Relaxed crystal structures

LaPtAs (I41md), relaxed in r2SCAN:
{"group": "I4_1md", "cell": {"a": 4.242, "c": 15.16}, "sites": [["La", "4a", 0, 0, 0], ["Pt", "4a", 0, 0, 0.417], ["As", "4a", 0, 0, 0.5828]]}

LaRhGe (I41md), relaxed in r2SCAN:
{"group": "I4_1md", "cell": {"a": 4.378, "c": 14.166}, "sites": [["La", "4a", 0, 0, 0], ["Rh", "4a", 0, 0, 0.4056], ["Ge", "4a", 0, 0, 0.5787]]}
